Relaxed point defects in ZnSnO3 (R3c)

Each is one defect in a periodic cell, named by the atoms that it adds and removes. Nearby atoms may have rearranged, and its site needn't be the most stable one. Unless it was free, the lattice is the bulk crystal's, which may come from another functional.

One interstitial Ga atom (GaO48Sn16Zn16, charge +3), loosely relaxed in r2SCAN:
81
Lattice="-5.2697 -9.1274 0 -10.5394 0 0 -5.2697 -3.0425 -9.3479" pbc="T T T"
Zn -10.571 -12.15 -9.31
Zn -7.895 -7.583 -9.311
Zn -10.538 -3.063 -9.317
Sn -18.452 -10.641 -8.944
Sn -13.198 -10.612 -8.572
Sn -15.786 -6.078 -8.572
Sn -10.566 -6.106 -8.574
O -15.011 -10.794 -7.589
O -9.575 -10.769 -7.587
O -17.731 -9.134 -7.589
O -12.459 -8.997 -7.621
O -9.501 -7.587 -7.59
O -14.756 -7.525 -7.621
O -12.33 -6.271 -7.618
O -7.066 -6.259 -7.639
O -15.035 -4.416 -7.587
O -9.815 -4.435 -7.641
O -6.857 -2.968 -7.639
O -12.242 -2.89 -7.582
Zn -15.792 -9.065 -7.06
Zn -10.609 -9.128 -7.053
Zn -13.146 -4.608 -7.054
Zn -7.914 -4.555 -6.964
Zn -18.455 -10.641 -6.395
Sn -13.183 -7.6 -6.248
Sn -7.912 -7.568 -6.247
Sn -5.304 -3.051 -6.245
Sn -10.521 -3.05 -6.246
O -11.256 -10.499 -5.326
O -14.239 -9.089 -5.309
O -16.656 -7.817 -5.327
O -11.365 -7.767 -5.308
O -8.679 -5.955 -5.304
O -13.946 -5.941 -5.308
O -11.635 -4.479 -5.323
O -6.319 -4.521 -5.301
O -8.739 -3.197 -5.306
O -16.751 -10.638 -5.15
O -8.771 -9.17 -5.152
O -14.031 -2.99 -5.146
Zn -13.153 -10.645 -4.67
Zn -10.561 -6.051 -4.669
Zn -5.295 -6.101 -4.666
Ga -2.642 -1.512 -4.043
Sn -15.797 -9.123 -3.935
Sn -10.555 -9.099 -3.932
Sn -13.198 -4.57 -3.932
Sn -7.914 -4.556 -3.923
O -12.346 -9.304 -3.002
O -15.084 -7.467 -3.002
O -9.769 -7.489 -2.982
O -12.119 -6.015 -3.002
O -6.889 -6.046 -2.98
O -9.717 -4.695 -2.978
O -4.443 -4.691 -2.98
O -7.135 -2.919 -2.983
O -9.525 -1.48 -2.986
O -7.045 -9.344 -2.863
O -12.496 -2.909 -2.86
O -4.196 -1.405 -2.861
Zn -13.184 -7.593 -2.587
Zn -7.92 -7.595 -2.277
Zn -10.544 -3.026 -2.281
Zn -5.278 -3.035 -2.282
Sn -10.522 -6.061 -1.627
Sn -5.305 -6.059 -1.628
Sn -7.912 -1.542 -1.63
Sn -2.643 -1.515 -1.316
O -14.007 -9.043 -0.714
O -11.52 -7.593 -0.714
O -14.019 -6.166 -0.717
O -8.667 -8.97 -0.561
O -6.3 -7.523 -0.592
O -8.759 -6.247 -0.619
O -11.291 -4.469 -0.594
O -6.03 -4.443 -0.622
O -8.954 -2.976 -0.619
O -3.712 -3.007 -0.558
O -11.352 -1.691 -0.56
O -6.149 -1.675 -0.594
Zn -7.917 -4.556 -0.002
